Relaxed structures from a DFT study of one NH3 molecule in organosilicate glass (SiCOH) with CH2 as a quarter of its bridges (modelled as Si32C16O48H32)

They can include metastable forms, forms that only their symmetry keeps from distorting, and reference structures, such as a clean host or a free molecule. Many lattices were held, and may come from another functional. Learned potentials proposed many of the starting structures, and made any amorphous part.

A cell of the film with one added NH3 (16 C, 35 H, 1 N, 48 O and 32 Si atoms), relaxed in r2SCAN+rVV10:
132
Lattice="11.8382 0.1619 0.2626 0.1612 11.999 0.07 0.2624 0.0721 12.0268" pbc="T T T"
C 9.429 9.139 0.281
O 8.116 4.064 0.475
O 4.815 1.428 0.819
H 9.837 10.038 0.765
H 1.406 0.957 0.879
O 8.366 6.609 0.944
O 2.376 9.833 0.996
H 7.445 11.511 1.048
H 4.14 3.842 1.387
Si 8.535 8.107 1.579
Si 5.902 9.683 1.554
H 7.302 2.472 1.721
Si 8.086 5.173 1.663
C 6.704 11.326 1.835
O 7.038 8.606 1.978
Si 5.628 0.885 2.139
H 1.17 4.909 2.154
H 10.343 4.88 2.429
O 6.635 5.11 2.376
C 4.107 4.046 2.465
H 2.493 7.37 2.487
O 4.589 9.512 2.488
Si 2.972 9.675 2.49
C 6.718 2.271 2.627
H 3.944 5.134 2.561
H 7.296 11.144 2.749
H 0.266 3.515 2.757
O 2.324 1.703 2.915
H 10.553 8.319 2.949
C 1.063 4.225 3.006
C 9.383 4.965 2.962
Si 5.851 3.851 3.13
H 1.103 8.284 3.057
C 9.514 8.038 3.171
C 2.191 8.177 3.172
Si 2.646 3.285 3.285
O 2.565 11.04 3.27
O 4.609 0.545 3.385
H 7.435 1.976 3.399
H 9.272 4.026 3.522
Si 3.018 0.444 3.716
H 11.624 1.497 3.806
H 9.128 8.821 3.839
Si 9.648 6.422 4.106
N 10.831 1.658 4.428
Si 0.632 5.176 4.521
O 11.199 6.33 4.626
H 10.648 0.767 4.889
O 3.017 3.302 4.883
O 1.912 6.073 4.945
Si 2.471 7.588 4.877
C 6.053 4.099 4.979
H 7.032 4.604 5.044
H 6.851 0.743 5.121
H 11.158 2.305 5.148
H 5.314 4.844 5.316
O 4.047 7.543 5.274
O 8.688 6.388 5.44
C 2.662 0.593 5.503
H 1.583 0.422 5.626
H 8.228 1.753 5.567
O 0.327 4.127 5.738
C 7.274 1.348 5.936
O 1.701 8.55 5.924
H 9.011 10.703 5.863
Si 3.123 2.252 6.126
O 6.506 7.631 6.142
H 3.33 11.79 6.113
Si 6.141 2.776 6.292
Si 4.976 7.964 6.519
O 4.641 2.247 6.683
Si 7.896 7.018 6.705
O 4.772 9.535 6.839
C 9.144 10.987 6.919
H 10.029 11.648 6.937
Si 0.975 3.986 7.215
Si 7.591 0.15 7.312
O 2.103 2.828 7.259
Si 0.923 8.922 7.279
O 11.178 9.037 7.251
O 8.724 8.208 7.406
O 6.763 3.43 7.653
O 1.65 5.386 7.679
O 1.323 10.448 7.68
O 6.333 11.412 7.67
O 7.58 5.914 7.845
O 4.545 7.163 7.85
Si 9.698 9.443 7.783
Si 5.065 10.538 8.083
O 3.732 11.413 8.344
O 11.613 3.805 8.508
O 1.315 7.867 8.454
Si 6.887 4.68 8.64
O 8.04 0.873 8.71
Si 2.195 11.164 8.858
Si 1.586 6.349 8.989
O 1.463 0.642 9.181
O 5.398 5.08 9.169
Si 4.578 6.465 9.303
H 3.901 2.259 9.428
O 9.825 9.619 9.405
O 5.37 9.735 9.44
O 3.033 6.26 9.749
O 7.771 4.275 9.921
Si 11.649 4.098 10.114
H 11.177 6.467 10.194
H 2.749 9.188 10.208
Si 7.673 0.711 10.273
C 2.116 10.074 10.325
C 12.093 5.888 10.385
O 5.335 7.359 10.421
O 7.605 8.764 10.401
H 1.082 9.72 10.435
O 6.077 0.721 10.497
Si 1.804 1.594 10.498
C 3.585 2.15 10.475
O 0.898 2.944 10.513
Si 6.002 8.82 10.6
O 10.21 3.743 10.72
Si 8.874 9.733 10.726
H 3.643 3.152 10.921
O 8.413 11.292 10.892
Si 8.657 3.531 11.041
O 8.332 1.94 11.095
H 0.528 5.901 11.17
Si 4.714 0.987 11.342
O 4.137 11.553 11.596
Si 2.617 10.992 11.82
H 0.341 0.292 11.979
C 1.417 0.515 11.969
H 10.566 8.592 12.05
O 5.705 9.404 12.062

A cell of the film with one added NH3 (16 C, 35 H, 1 N, 48 O and 32 Si atoms), relaxed in r2SCAN+rVV10:
132
Lattice="11.8382 0.1619 0.2626 0.1612 11.999 0.07 0.2624 0.0721 12.0268" pbc="T T T"
C 9.427 9.16 0.295
O 8.143 4.071 0.485
O 4.777 1.466 0.819
H 9.81 10.07 0.779
H 1.373 0.939 0.856
H 7.336 11.557 0.866
O 8.368 6.624 0.954
O 2.369 9.827 0.985
H 4.12 3.881 1.373
Si 5.892 9.704 1.516
Si 8.533 8.125 1.587
H 7.303 2.475 1.727
Si 8.082 5.187 1.665
C 6.69 11.356 1.726
O 7.028 8.629 1.965
Si 5.614 0.89 2.111
H 1.112 4.844 2.125
O 6.62 5.118 2.354
C 4.091 4.07 2.453
H 10.317 4.82 2.499
H 2.492 7.368 2.469
O 4.592 9.53 2.473
Si 2.971 9.675 2.477
C 6.697 2.278 2.619
H 3.925 5.156 2.569
H 7.373 11.19 2.576
H 0.263 3.445 2.802
O 2.358 1.7 2.889
H 10.551 8.309 2.94
C 1.041 4.19 3.003
C 9.348 4.972 2.997
H 1.105 8.286 3.037
Si 5.832 3.864 3.113
C 9.508 8.052 3.181
C 2.192 8.174 3.155
Si 2.644 3.282 3.272
O 2.565 11.035 3.263
O 4.623 0.508 3.374
H 7.386 1.971 3.41
H 9.162 4.065 3.587
Si 3.024 0.439 3.699
H 9.151 8.859 3.837
Si 9.645 6.442 4.122
H 6.842 9.338 4.172
Si 0.629 5.164 4.509
H 6.079 10.725 4.529
O 11.203 6.331 4.614
N 6.948 10.212 4.689
O 3.025 3.298 4.868
O 1.919 6.057 4.913
Si 2.465 7.577 4.858
C 6.04 4.114 4.96
H 7.009 4.638 5.026
H 7.004 0.783 5.096
H 5.289 4.844 5.301
O 4.042 7.546 5.258
C 2.67 0.592 5.487
O 8.702 6.404 5.47
H 1.592 0.423 5.611
H 8.29 1.842 5.669
O 0.327 4.128 5.73
H 6.914 9.941 5.669
C 7.324 1.394 5.948
O 1.687 8.522 5.913
H 9.155 10.835 5.904
Si 3.134 2.251 6.112
H 3.334 11.787 6.098
O 6.474 7.551 6.178
Si 6.15 2.795 6.276
Si 4.949 7.933 6.528
O 4.657 2.244 6.663
Si 7.902 7.024 6.735
O 4.785 9.509 6.856
C 9.22 11.057 6.981
H 10.095 11.719 7.1
O 2.113 2.825 7.245
Si 0.974 3.974 7.2
Si 7.621 0.181 7.316
Si 0.922 8.901 7.274
O 11.174 9.012 7.26
O 8.677 8.283 7.376
O 6.765 3.476 7.626
O 6.363 11.403 7.623
O 1.648 5.374 7.675
O 1.342 10.424 7.665
O 4.472 7.139 7.844
Si 9.706 9.468 7.789
O 7.634 5.937 7.906
Si 5.091 10.543 8.072
O 3.754 11.414 8.324
O 11.61 3.787 8.489
O 1.322 7.851 8.453
O 8.001 0.928 8.722
Si 6.896 4.692 8.652
Si 2.215 11.15 8.836
Si 1.578 6.331 8.987
O 1.468 0.623 9.156
O 5.401 5.088 9.163
Si 4.553 6.452 9.301
H 3.894 2.232 9.403
O 9.835 9.582 9.417
O 5.411 9.758 9.433
O 3.017 6.229 9.766
O 7.746 4.246 9.942
Si 11.639 4.081 10.094
H 11.159 6.449 10.17
H 2.801 9.185 10.193
Si 7.663 0.718 10.282
C 2.152 10.061 10.305
C 12.075 5.872 10.37
O 5.319 7.367 10.392
O 7.61 8.745 10.423
H 1.124 9.688 10.408
O 6.072 0.724 10.522
Si 1.796 1.578 10.473
C 3.574 2.141 10.451
O 0.887 2.927 10.493
Si 6.005 8.814 10.587
O 10.202 3.723 10.7
Si 8.878 9.725 10.727
H 3.626 3.149 10.88
O 8.411 11.286 10.85
O 8.331 1.927 11.131
Si 8.656 3.518 11.053
H 0.5 5.885 11.158
Si 4.699 0.999 11.346
O 4.139 11.558 11.614
Si 2.62 10.985 11.808
H 0.33 0.262 11.934
C 1.403 0.497 11.941
O 5.674 9.379 12.046
H 10.579 8.63 12.076

A cell of the film with one added NH3 (16 C, 35 H, 1 N, 48 O and 32 Si atoms), relaxed in r2SCAN+rVV10:
132
Lattice="11.8382 0.1619 0.2626 0.1612 11.999 0.07 0.2624 0.0721 12.0268" pbc="T T T"
C 9.444 9.139 0.266
O 8.095 4.067 0.471
O 4.811 1.426 0.821
H 9.858 10.028 0.763
H 1.413 0.941 0.89
O 8.363 6.61 0.933
O 2.413 9.818 0.98
H 7.45 11.526 1.035
H 4.126 3.85 1.388
Si 8.557 8.108 1.569
Si 5.928 9.69 1.555
H 7.308 2.484 1.733
Si 8.072 5.181 1.655
C 6.72 11.338 1.832
O 7.066 8.617 1.979
Si 5.631 0.888 2.138
H 1.114 4.859 2.15
O 6.622 5.121 2.373
C 4.094 4.058 2.464
H 10.321 4.815 2.461
H 2.468 7.37 2.476
O 4.616 9.504 2.49
Si 3.001 9.665 2.476
C 6.709 2.285 2.629
H 3.928 5.146 2.558
H 7.326 11.16 2.737
H 0.263 3.46 2.821
O 2.346 1.701 2.902
H 10.601 8.244 2.874
C 1.046 4.2 3.025
C 9.357 4.958 2.969
Si 5.836 3.865 3.128
C 9.557 8.021 3.138
H 1.107 8.323 3.054
C 2.193 8.184 3.164
O 2.588 11.038 3.245
Si 2.642 3.282 3.287
O 4.625 0.541 3.393
H 7.406 1.986 3.417
H 0.355 11.021 3.506
H 9.179 4.046 3.555
Si 3.031 0.445 3.707
H 9.259 8.857 3.785
Si 9.646 6.428 4.098
N 11.259 10.99 4.131
Si 0.629 5.169 4.534
H 10.891 11.883 4.456
O 11.189 6.311 4.637
O 3.017 3.293 4.884
O 1.906 6.08 4.94
Si 2.469 7.593 4.869
C 6.035 4.106 4.979
H 11.397 10.418 4.965
H 6.9 0.766 5.103
H 7.006 4.625 5.052
H 5.285 4.838 5.318
O 4.042 7.55 5.277
O 8.673 6.405 5.423
C 2.644 0.585 5.488
H 1.56 0.431 5.587
H 8.25 1.787 5.62
O 0.337 4.131 5.757
C 7.286 1.364 5.94
O 1.691 8.565 5.904
H 8.945 10.67 5.855
Si 3.117 2.238 6.123
O 6.508 7.667 6.144
H 3.285 11.772 6.105
Si 6.13 2.778 6.288
Si 4.973 7.978 6.519
O 4.64 2.22 6.667
Si 7.892 7.03 6.696
O 4.75 9.545 6.847
C 9.115 10.977 6.9
H 10 11.636 6.867
Si 0.986 3.978 7.226
O 11.177 9.065 7.225
Si 7.584 0.151 7.31
O 2.109 2.815 7.265
Si 0.922 8.93 7.268
O 8.74 8.196 7.414
O 6.737 3.434 7.655
O 1.676 5.372 7.694
O 1.326 10.452 7.676
O 6.319 11.427 7.661
O 7.563 5.915 7.824
O 4.555 7.164 7.846
Si 9.695 9.449 7.775
Si 5.054 10.553 8.085
O 3.725 11.432 8.346
O 1.307 7.862 8.433
O 11.625 3.803 8.524
Si 6.879 4.687 8.636
O 8.04 0.873 8.705
Si 2.19 11.171 8.859
Si 1.595 6.353 8.988
O 1.451 0.643 9.192
O 5.398 5.091 9.182
Si 4.586 6.481 9.307
H 3.892 2.252 9.425
O 9.838 9.633 9.394
O 5.366 9.754 9.443
O 3.039 6.291 9.755
O 7.78 4.283 9.907
Si 11.658 4.105 10.128
H 11.188 6.471 10.199
H 2.754 9.187 10.194
Si 7.684 0.719 10.271
C 2.12 10.071 10.318
C 12.107 5.896 10.389
O 5.35 7.377 10.418
O 7.614 8.788 10.381
H 1.087 9.717 10.435
O 6.089 0.735 10.503
Si 1.801 1.591 10.509
C 3.583 2.15 10.475
O 0.893 2.941 10.536
Si 6.013 8.839 10.595
O 10.215 3.774 10.736
Si 8.889 9.746 10.718
H 3.643 3.154 10.913
O 8.429 11.305 10.891
Si 8.66 3.545 11.036
O 8.35 1.951 11.083
H 0.543 5.916 11.173
Si 4.719 0.991 11.339
O 4.148 11.552 11.58
Si 2.632 10.986 11.813
H 0.352 0.27 11.989
C 1.426 0.502 11.978
H 10.577 8.59 12.029
O 5.729 9.415 12.062

A cell of the film with one added NH3 (16 C, 35 H, 1 N, 48 O and 32 Si atoms), relaxed in r2SCAN+rVV10:
132
Lattice="11.8382 0.1619 0.2626 0.1612 11.999 0.07 0.2624 0.0721 12.0268" pbc="T T T"
O 8.152 4.049 0.413
O 4.828 1.42 0.741
H 9.816 10.069 0.714
H 1.382 0.89 0.795
H 9.623 1.076 0.791
O 8.401 6.599 0.877
O 2.438 9.795 0.894
H 7.48 11.496 0.998
H 4.146 3.848 1.298
Si 8.57 8.105 1.504
Si 5.93 9.673 1.48
N 9.858 0.555 1.637
Si 8.102 5.17 1.594
H 7.326 2.469 1.669
C 6.72 11.319 1.769
H 10.778 0.876 1.936
O 7.068 8.596 1.898
Si 5.634 0.872 2.062
H 1.129 4.846 2.057
H 9.194 0.865 2.345
O 6.641 5.104 2.289
C 4.108 4.048 2.376
H 10.338 4.793 2.423
H 2.496 7.352 2.402
O 4.621 9.487 2.418
Si 3.004 9.651 2.4
H 3.936 5.134 2.478
C 6.715 2.269 2.557
H 0.275 3.45 2.732
H 7.299 11.133 2.691
O 2.347 1.686 2.808
C 1.061 4.187 2.933
C 9.371 4.95 2.923
H 10.582 8.306 2.877
Si 5.846 3.855 3.047
H 1.121 8.285 2.978
C 9.541 8.03 3.101
C 2.208 8.164 3.087
Si 2.655 3.264 3.193
O 2.588 11.023 3.162
O 4.622 0.535 3.312
H 7.398 1.98 3.362
H 9.184 4.045 3.517
Si 3.025 0.428 3.619
H 9.161 8.823 3.76
Si 9.671 6.423 4.045
Si 0.656 5.158 4.443
O 11.227 6.318 4.542
O 3.035 3.274 4.789
O 1.945 6.051 4.85
Si 2.49 7.573 4.792
C 6.05 4.097 4.899
H 6.947 0.757 5.035
H 7.019 4.622 4.969
H 5.298 4.826 5.241
O 4.064 7.543 5.198
C 2.65 0.573 5.403
O 8.726 6.386 5.389
H 1.568 0.421 5.517
H 8.284 1.797 5.553
O 0.352 4.122 5.664
O 1.703 8.521 5.839
H 8.976 10.663 5.795
C 7.323 1.365 5.87
Si 3.135 2.223 6.032
H 3.299 11.759 6.014
O 6.523 7.593 6.076
Si 6.149 2.768 6.209
Si 4.997 7.956 6.442
O 4.659 2.203 6.575
Si 7.919 7.005 6.65
O 4.827 9.533 6.754
C 9.152 10.973 6.837
H 10.044 11.622 6.795
Si 1.002 3.966 7.133
Si 7.624 0.154 7.244
O 2.132 2.809 7.173
Si 0.932 8.899 7.196
O 11.184 9.021 7.18
O 8.726 8.205 7.357
O 6.747 3.427 7.579
O 1.683 5.361 7.609
O 1.345 10.422 7.591
O 6.354 11.438 7.59
Si 9.709 9.439 7.718
O 7.612 5.893 7.787
O 4.542 7.172 7.776
Si 5.1 10.541 7.999
O 3.756 11.399 8.248
O 11.642 3.779 8.427
O 1.322 7.842 8.371
O 8.076 0.875 8.643
Si 6.889 4.669 8.573
Si 2.221 11.14 8.765
Si 1.603 6.33 8.912
O 1.483 0.614 9.094
O 5.406 5.09 9.093
Si 4.586 6.475 9.23
O 9.844 9.626 9.337
H 3.899 2.262 9.356
O 5.419 9.747 9.359
O 3.046 6.26 9.682
O 7.752 4.239 9.863
Si 11.666 4.073 10.032
H 11.197 6.438 10.127
H 2.805 9.16 10.095
Si 7.694 0.706 10.202
C 2.166 10.04 10.226
C 12.116 5.86 10.309
O 5.347 7.371 10.342
O 7.635 8.747 10.336
H 1.137 9.678 10.347
O 6.098 0.76 10.412
Si 1.81 1.559 10.417
C 3.583 2.142 10.402
O 0.883 2.896 10.449
Si 6.031 8.823 10.523
O 10.214 3.74 10.622
Si 8.897 9.727 10.663
O 8.405 11.28 10.819
H 3.626 3.141 10.855
O 8.373 1.919 11.044
Si 8.669 3.52 10.971
H 0.555 5.869 11.094
Si 4.73 0.99 11.258
O 4.177 11.542 11.497
Si 2.666 10.957 11.722
H 0.372 0.178 11.846
C 1.434 0.456 11.871
H 10.615 8.636 11.997
O 5.734 9.405 11.985
C 9.717 9.224 12.246

A cell of the film with one added NH3 (16 C, 35 H, 1 N, 48 O and 32 Si atoms), relaxed in r2SCAN+rVV10:
132
Lattice="11.8382 0.1619 0.2626 0.1612 11.999 0.07 0.2624 0.0721 12.0268" pbc="T T T"
C 9.418 9.139 0.334
O 8.195 4.019 0.531
H 9.799 10.057 0.804
H 1.43 1.001 0.909
O 4.862 1.413 0.898
O 8.423 6.576 0.984
O 2.377 9.88 1.052
H 7.465 11.469 1.144
H 4.18 3.842 1.406
Si 8.524 8.085 1.614
Si 5.875 9.661 1.583
Si 8.129 5.145 1.701
H 7.34 2.436 1.783
O 6.998 8.548 1.946
C 6.707 11.284 1.914
H 1.184 4.889 2.142
Si 5.655 0.859 2.221
O 6.669 5.088 2.392
C 4.143 4.053 2.481
H 10.363 4.79 2.538
H 2.375 7.41 2.546
O 4.575 9.484 2.534
Si 2.962 9.695 2.545
H 3.993 5.143 2.573
C 6.749 2.253 2.688
H 0.315 3.485 2.781
H 7.275 11.068 2.836
O 2.38 1.717 2.941
C 1.091 4.224 3.01
C 9.392 4.935 3.031
H 10.444 8.427 3.114
Si 5.875 3.843 3.159
C 2.136 8.229 3.241
H 1.051 8.387 3.166
Si 2.68 3.299 3.304
C 9.426 8.037 3.257
O 2.592 11.057 3.341
O 4.638 0.543 3.473
H 7.454 1.977 3.477
H 9.208 4.03 3.626
Si 3.037 0.465 3.776
H 8.92 8.752 3.922
Si 9.655 6.41 4.155
Si 0.647 5.186 4.515
O 11.229 6.36 4.6
O 3.047 3.336 4.902
Si 2.454 7.605 4.931
C 6.066 4.11 5.006
O 1.92 6.08 4.959
H 6.945 0.792 5.149
H 7.039 4.626 5.076
H 5.318 4.851 5.328
O 4.038 7.542 5.293
O 8.749 6.313 5.525
H 1.554 0.501 5.647
C 2.639 0.644 5.552
H 8.278 1.832 5.674
O 0.318 4.139 5.724
H 8.992 10.707 5.9
C 7.319 1.393 5.989
O 1.706 8.534 6.027
Si 3.131 2.299 6.158
O 6.489 7.432 6.163
H 3.274 11.842 6.191
Si 6.149 2.798 6.329
Si 4.993 7.901 6.534
O 4.652 2.26 6.706
Si 7.915 6.952 6.758
O 4.938 9.486 6.817
H 10.053 11.636 6.93
C 9.152 10.999 6.951
Si 0.949 4.021 7.205
Si 7.614 0.173 7.348
O 2.126 2.916 7.281
O 11.16 9.036 7.321
O 8.675 8.228 7.381
Si 0.905 8.937 7.363
O 6.756 3.456 7.693
O 1.556 5.45 7.677
O 6.351 11.443 7.668
Si 9.663 9.435 7.808
O 1.299 10.469 7.755
O 4.485 7.177 7.886
O 7.66 5.898 7.963
Si 5.14 10.491 8.072
O 3.771 11.293 8.303
O 11.59 3.787 8.485
O 1.275 7.893 8.558
Si 6.883 4.68 8.711
O 8.029 0.874 8.768
Si 2.256 11.156 8.896
Si 1.526 6.352 9.027
O 1.705 0.702 9.175
O 5.393 5.114 9.197
H 11.409 0.79 9.327
Si 4.523 6.467 9.335
O 9.723 9.574 9.434
O 5.48 9.722 9.439
H 3.941 2.479 9.604
H 10.35 11.735 9.581
O 2.981 6.21 9.765
N 10.862 0.294 10.028
O 7.698 4.215 10.02
Si 11.616 4.065 10.094
H 11.111 6.433 10.211
Si 7.62 0.682 10.318
H 2.77 9.202 10.287
C 12.029 5.857 10.402
C 2.141 10.094 10.377
O 6.032 0.777 10.508
H 10.328 1.011 10.517
Si 1.858 1.628 10.539
O 0.877 2.925 10.485
O 5.23 7.376 10.474
O 7.583 8.643 10.54
H 1.1 9.762 10.469
C 3.602 2.266 10.627
O 10.179 3.65 10.673
Si 5.976 8.797 10.653
Si 8.818 9.679 10.786
O 8.279 11.222 10.914
Si 8.643 3.473 11.088
O 8.315 1.878 11.175
H 3.616 3.218 11.172
H 0.449 5.85 11.195
Si 4.712 1.036 11.417
O 4.133 11.601 11.628
Si 2.616 11.03 11.866
H 0.359 0.34 11.993
C 1.432 0.556 12.003
H 10.575 8.623 12.1
O 5.648 9.435 12.087

A cell of the film with one added NH3 (16 C, 35 H, 1 N, 48 O and 32 Si atoms), relaxed in r2SCAN+rVV10:
132
Lattice="12.4767 0.0585 -0.1955 0.0595 11.8126 0.023 -0.1961 0.0232 11.8297" pbc="T T T"
Si 1.943 10.904 0.053
H 2.312 3.845 0.164
C 2.339 2.781 0.426
C 10.295 0.243 0.493
H 7.681 8.507 0.482
H 1.291 2.487 0.59
Si 6.719 6.252 0.67
O 0.499 11.226 0.651
H 9.409 11.548 0.745
H 10.136 1.29 0.782
H 7.429 3.894 0.942
H 8.91 7.319 0.904
H 2.474 5.869 1.016
O 5.191 6.734 1.105
C 7.881 7.64 1.129
O 2.975 10.707 1.283
O 5.363 11.779 1.263
Si 11.733 11.317 1.497
C 7.17 4.71 1.628
O 4.746 3.234 1.931
O 11.397 9.762 1.922
H 11.952 5.095 2.002
C 2.527 6.234 2.048
Si 3.222 2.672 2.051
H 1.966 7.18 2.069
H 8.056 4.902 2.248
Si 4.035 11.53 2.175
Si 4.293 6.615 2.471
O 3.315 1.132 2.593
H 7.611 11.386 2.641
Si 5.831 4.142 2.747
Si 7.854 8.237 2.88
C 12.18 0.491 2.964
H 0.762 0.702 3.044
H 11.614 1.432 2.965
C 12.34 4.987 3.025
O 2.367 3.551 3.118
O 6.629 9.285 3.13
N 8.025 0.26 3.203
O 9.246 8.98 3.239
H 7.352 1.022 3.304
H 12.105 3.958 3.339
Si 1.737 5.066 3.257
O 4.339 7.988 3.345
Si 10.855 9.098 3.301
O 4.997 5.419 3.35
O 11.539 7.648 3.525
O 4.418 10.654 3.462
Si 5.171 9.273 3.849
O 6.487 3.276 3.949
O 7.628 7.049 3.976
H 9.185 2.128 4.094
H 8.153 11.627 4.143
Si 11.459 6.149 4.183
O 9.861 5.77 4.336
O 11.246 10.074 4.521
O 2.161 5.644 4.72
Si 12.005 11.519 4.653
H 9.825 3.592 4.827
C 9.171 2.736 5.014
Si 8.54 6.329 5.119
Si 7.436 3.354 5.278
O 11 0.676 5.518
O 5.273 9.252 5.468
H 1.534 10.2 5.491
H 1.776 0.129 5.595
C 1.091 11.156 5.797
C 7.5 5.062 5.948
C 12.192 6.049 5.893
H 6.485 5.477 5.999
Si 1.519 5.543 6.214
Si 9.881 1.563 6.251
O 6.671 2.373 6.347
O 9.059 7.367 6.268
O 6.234 11.581 6.29
H 1.381 3.062 6.407
H 12.044 7.035 6.354
H 11.579 5.348 6.478
O 8.629 0.624 6.732
H 2.996 3.713 6.65
Si 6.044 10.016 6.663
O 7.511 9.367 6.848
C 1.936 3.862 6.916
Si 7.051 0.941 6.963
H 7.864 4.977 6.983
O 2.271 6.66 7.132
H 5.007 6.946 7.26
Si 8.457 8.233 7.505
O 10.605 2.227 7.565
O 11.646 10.498 7.583
Si 0.638 11.149 7.571
O 0.459 0.889 8.03
H 5.061 5.334 7.955
O 5.213 9.884 8.057
C 4.878 6.39 8.204
O 9.687 8.874 8.314
Si 11.88 1.955 8.546
O 7.576 7.296 8.496
O 1.679 10.315 8.505
O 6.732 0.985 8.553
Si 3.069 6.611 8.563
H -0.079 7.486 8.566
Si 1.734 3.706 8.748
Si 11.08 9.545 8.78
O 0.155 3.31 9.031
O 2.83 8.062 9.26
O 2.636 2.502 9.401
Si 6.215 6.957 9.366
C -0.092 8.236 9.366
Si 1.574 9.047 9.524
C 2.245 5.292 9.601
Si 5.735 9.857 9.601
O 7.273 10.432 9.618
O 9.032 0.575 9.719
Si 7.49 0.219 9.762
O 11.449 1.304 9.97
H 1.35 5.772 10.024
H 12.148 7.776 10.108
O 5.753 8.342 10.124
O 10.855 10.484 10.093
Si 10.395 0.187 10.516
H 2.898 5.056 10.451
H 5.924 4.878 10.622
H 7.604 5.35 10.555
O 4.902 10.82 10.61
C 6.591 5.751 10.706
Si 2.803 1.807 10.85
O 2.106 0.344 10.897
O 4.398 1.58 11.071
O 1.723 9.561 11.051
O 6.831 0.656 11.183
Si 5.28 0.305 11.492

A cell of the film with one added NH3 (16 C, 35 H, 1 N, 48 O and 32 Si atoms), relaxed in r2SCAN+rVV10:
132
Lattice="12.4767 0.0585 -0.1955 0.0595 11.8126 0.023 -0.1961 0.0232 11.8297" pbc="T T T"
H 2.306 3.842 0.148
Si 1.948 10.901 0.051
C 2.334 2.778 0.414
C 10.3 0.258 0.503
H 7.665 8.537 0.503
H 1.287 2.484 0.58
O 0.488 11.223 0.615
Si 6.722 6.272 0.684
H 9.403 11.576 0.742
H 10.167 1.314 0.771
H 8.901 7.352 0.913
H 7.46 3.932 0.966
H 2.467 5.889 1.007
O 5.187 6.752 1.102
C 7.873 7.67 1.147
O 2.953 10.721 1.304
O 5.346 11.785 1.259
Si 11.747 11.309 1.485
C 7.171 4.737 1.654
O 4.739 3.259 1.904
O 11.402 9.757 1.907
Si 3.223 2.684 2.038
H 11.946 5.072 2.009
C 2.518 6.253 2.04
H 1.951 7.195 2.063
Si 4.03 11.543 2.183
H 8.043 4.942 2.289
Si 4.285 6.637 2.464
O 3.316 1.149 2.595
Si 5.815 4.159 2.743
Si 7.858 8.267 2.899
C 12.227 0.464 2.956
H 0.822 0.617 3.033
H 11.723 1.44 2.955
C 12.345 4.976 3.028
O 2.371 3.564 3.105
Si 1.74 5.076 3.248
O 9.257 9.009 3.245
O 6.638 9.31 3.174
O 4.979 5.436 3.344
O 4.336 8.011 3.334
Si 10.867 9.086 3.288
H 12.13 3.945 3.352
O 11.525 7.624 3.494
O 4.411 10.67 3.472
Si 5.167 9.289 3.857
O 6.436 3.287 3.957
O 7.657 7.062 3.988
H 9.043 1.973 4.085
Si 11.462 6.136 4.181
O 9.873 5.737 4.355
O 11.3 10.045 4.508
H 9.784 3.465 4.638
Si 12.034 11.499 4.649
O 2.167 5.654 4.71
C 9.119 2.653 4.95
Si 8.551 6.314 5.124
Si 7.41 3.332 5.259
O 10.992 0.648 5.489
O 5.245 9.251 5.479
H 1.564 10.205 5.5
H 1.789 0.135 5.621
C 1.11 11.154 5.81
C 7.517 5.035 5.943
C 12.208 6.084 5.888
H 6.503 5.45 6.017
Si 9.872 1.533 6.224
Si 1.529 5.552 6.206
O 6.665 2.36 6.347
H 12.094 7.093 6.308
O 9.069 7.344 6.284
O 6.235 11.565 6.298
H 1.373 3.07 6.388
H 11.582 5.426 6.51
H 2.991 3.71 6.632
Si 6.033 10.002 6.668
O 8.629 0.613 6.75
C 1.933 3.863 6.901
O 7.493 9.333 6.852
Si 7.047 0.929 6.964
H 7.894 4.941 6.973
O 2.295 6.657 7.127
H 5.026 6.933 7.273
O 10.607 2.224 7.524
Si 8.456 8.218 7.509
O 11.649 10.488 7.585
Si 0.642 11.137 7.579
O 0.454 0.882 8.024
H 5.074 5.324 7.974
O 5.205 9.879 8.065
C 4.893 6.381 8.219
O 9.685 8.868 8.316
Si 11.873 1.952 8.524
O 7.597 7.271 8.512
O 1.677 10.308 8.521
O 6.726 0.989 8.555
Si 3.081 6.603 8.563
H -0.088 7.482 8.585
Si 1.732 3.701 8.732
Si 11.076 9.543 8.786
H 9.474 4.171 8.947
O 0.144 3.312 9.005
H 9.488 5.801 9.099
O 2.828 8.05 9.265
O 2.619 2.49 9.387
H 10.844 4.917 9.391
Si 6.228 6.945 9.387
C -0.098 8.235 9.384
N 9.832 4.937 9.518
Si 1.576 9.037 9.537
C 2.245 5.282 9.591
Si 5.738 9.854 9.605
O 7.273 10.438 9.613
O 9.022 0.59 9.73
Si 7.482 0.226 9.764
O 11.435 1.313 9.952
H 1.353 5.767 10.017
H 12.138 7.778 10.127
O 5.769 8.341 10.126
O 10.841 10.493 10.092
H 2.894 5.039 10.442
Si 10.389 0.197 10.514
H 7.617 5.348 10.595
O 4.902 10.815 10.614
H 5.93 4.88 10.658
C 6.601 5.751 10.73
Si 2.801 1.803 10.84
O 2.113 0.335 10.89
O 4.397 1.58 11.054
O 1.74 9.549 11.063
O 6.826 0.656 11.187
Si 5.274 0.305 11.493
